Relaxed structures from a DFT study of B on Si's site next to interstitial Cu in SiO2 (P3221)

They can include metastable forms, forms that only their symmetry keeps from distorting, and reference structures, such as a clean host or a free molecule. Many lattices were held, and may come from another functional. Learned potentials proposed many of the starting structures, and made any amorphous part.

A supercell with the defect (1 B, 1 Cu, 96 O and 47 Si atoms, charge +1, net moment 1 μB), relaxed in HSE06:
145
Lattice="-12.2981 4.2602 0 -2.4596 -12.7805 0 7.3788 4.2602 10.8321" pbc="T T T"
Si -6.13 -10.536 0.027
Si -3.61 -6.245 0.028
Si -1.229 -2.165 0.037
Si -10.985 -2.048 0.015
O -4.664 -10.29 0.646
O -7.067 -6.059 0.621
O -4.645 -1.711 0.634
O -12.066 2.493 0.604
O -7.12 2.562 0.641
O -2.154 -5.979 0.659
O -9.536 -1.811 0.663
O -2.256 -11.205 0.805
O -12.029 -5.963 0.778
O -9.582 1.852 1.035
O -4.606 -6.754 1.189
O -9.542 -6.741 1.159
O -12.007 -2.51 1.173
O -7.07 -2.516 1.161
O -2.243 -2.486 1.2
O -4.68 1.818 1.196
Si -3.594 -10.843 1.711
Si -6.08 -6.534 1.801
Si -1.152 -6.479 1.821
Si -8.519 -2.284 1.821
Si -3.709 -2.227 1.836
Si -10.99 2.026 1.761
Si -6.143 2.074 1.826
Si -10.959 -6.511 1.868
O -6.585 -7.921 2.442
O -1.627 0.55 2.366
O -11.499 0.654 2.421
O -11.488 -7.9 2.474
O -1.694 -7.828 2.499
O -9.013 -3.662 2.489
O -4.229 -3.607 2.451
O -6.64 0.689 2.479
O -3.356 -9.75 2.855
O 1.351 -1.095 2.892
O -10.871 -5.418 3.043
O -6.057 -5.413 2.961
O -1.069 -5.341 2.955
O -8.448 -1.151 2.965
O -3.578 -1.106 2.978
O -6.062 3.2 2.984
Si -7.528 -8.484 3.625
Si -2.598 -8.543 3.62
Si -5.115 -4.287 3.615
Si -0.127 -4.216 3.604
Si -7.531 -0.008 3.627
Si -2.579 0.011 3.571
Si -9.996 4.255 3.603
Si -9.958 -4.244 3.658
O -3.46 1.223 4.143
O -10.908 -3.085 4.246
O -1.058 -3.071 4.237
O 1.353 1.129 4.235
O -3.631 -7.514 4.32
O -8.367 -7.283 4.294
O -6.038 -3.178 4.32
O -8.502 1.084 4.304
O -4.121 -4.95 4.694
O -1.655 -9.153 4.774
O 0.798 -4.848 4.763
O -6.57 -0.648 4.759
O -1.68 -0.599 4.758
O -9.098 3.598 4.763
O -4.152 3.653 4.785
O -9.059 -4.822 4.868
Si -3.647 -6.308 5.41
Si 1.287 -6.237 5.409
Si -6.08 -2.023 5.443
Si -1.163 -1.977 5.42
Si -8.561 2.235 5.429
Si 1.29 2.233 5.411
Si -3.6 2.26 5.367
Si -8.504 -6.204 5.48
O -2.166 -6.09 5.999
O 2.757 2.44 6.044
O -7.094 2.502 6.036
O -4.636 -1.817 6.11
O -9.575 -1.745 6.104
O 0.289 -1.725 6.068
O -2.171 2.512 6.059
O -7.106 -5.881 6.219
O -4.628 1.668 6.46
O 0.292 -6.76 6.564
O -4.636 -6.638 6.647
O -7.112 -2.48 6.603
O -2.169 -2.503 6.562
O 2.746 -2.492 6.611
O 0.282 1.748 6.57
O -7.067 6.004 6.596
Si -6.047 1.985 7.145
Si -1.179 -6.542 7.188
Si -8.552 -2.205 7.24
Si 1.279 -2.249 7.23
Si 3.756 1.943 7.197
Si -1.172 1.999 7.218
Si -6.049 -6.339 7.346
Si -3.615 -2.326 7.259
O -1.661 -7.929 7.848
O 0.745 -3.636 7.844
O -6.596 0.641 7.841
O -4.084 -3.715 7.904
O -1.705 0.62 7.854
O 3.253 0.582 7.877
O 3.277 -7.848 7.98
O -4.11 5.092 8.045
O -1.128 -5.408 8.333
O -5.875 3.126 8.266
O 3.811 3.094 8.348
O 3.846 -5.378 8.423
O -3.54 -1.19 8.41
O 1.351 -1.146 8.406
O -1.102 3.124 8.372
O -5.939 -5.163 8.508
Si 2.238 -8.549 9.001
Si -0.186 -4.283 8.99
B -4.802 -4.233 8.977
Si -7.497 0.036 9.023
Si -2.607 -0.03 9.022
Si 2.296 -0.011 9.039
Si -5.027 4.234 9.043
Si -0.163 4.268 9.008
O -5.752 -3.124 9.61
O -1.07 5.444 9.619
O -1.103 -3.162 9.684
O 3.876 -3.113 9.711
O -3.554 1.088 9.694
O 1.384 1.16 9.658
O 1.348 -7.505 9.797
Cu -7.205 -4.245 9.759
O -6.098 5.22 9.759
O -4.083 -4.801 10.041
O 5.806 3.515 10.049
O 0.777 -4.949 10.103
O -6.511 -0.611 10.137
O -1.644 -0.637 10.165
O 3.227 -0.619 10.206
O -4.101 3.597 10.188
O 0.745 3.647 10.188
Si -1.158 6.613 10.729
Si -5.965 -1.971 10.769
Si -1.15 -2.02 10.82
Si 1.279 2.271 10.82
